Ti3AlTe6 (R-3)

Ti3AlTe6 was modelled from Ti3VTe6 (R-3; itself a constructed crystal) by replacing V by Al.

Method
r2SCAN: meta-GGA DFT (our DFT code), gave the structure
PBEsol: plane-wave DFT (our DFT code), relaxed for itself
PET-OMat-S: machine-learned potential, relaxed for itself

Computing times, on virtual CPUs of a shared AMD EPYC server
Method | k-points | One run
r2SCAN (our DFT code) | 6×6×6 | 83 s on 1 CPU
r2SCAN (VASP) | 6×6×6 | not given
PBEsol (our DFT code) | 6×6×6 | 46 s on 1 CPU
r2SCAN+rVV10 (our DFT code) | 6×6×6 | 87 s on 2 CPUs
v2-sregTM (VASP) | 6×6×6 | not given
PET-OMat-S | n/a | under 1 s on 1 CPU
One run is the wall time to compute the 10-atom cell from scratch, at fixed geometry with those k-points, plus any analysis of its bands, orbitals and charges, which differs between methods.

The density of states is a broadened average over interpolated bands, and can be 20% or more from the value at the Fermi level itself.

Structure
Trigonal, R-3 (No. 148, hexagonal axes), with a = 6.783 Å, c = 19.330 Å
Ti 3a (0, 0, 0), 6c (0, 0, 0.3379)
Al 3b (0, 0, 1/2)
Te 18f (0.3356, 0.0117, 0.0859)

Properties
Property | r2SCAN | PBEsol | PET-OMat-S
Formation energy (eV/atom) | −0.689 | −0.614 | −0.602
Volume per atom (Å³) | 25.67 | 24.16 | 26.18
Bulk modulus (GPa) | n/a | n/a | 26
Density of states at E_F (states/eV per atom) | 0.84 | 0.76 | n/a
Highest phonon at Γ (cm⁻¹) | n/a | 272 | 259

It has no band gap in r2SCAN, and the states at the Fermi level are mainly Ti d. The hybrid HSE06 in our DFT code has no result, as its electronic state failed the program's own checks.

Stability
At 0 K, PBEsol finds no imaginary vibration at the zone centre.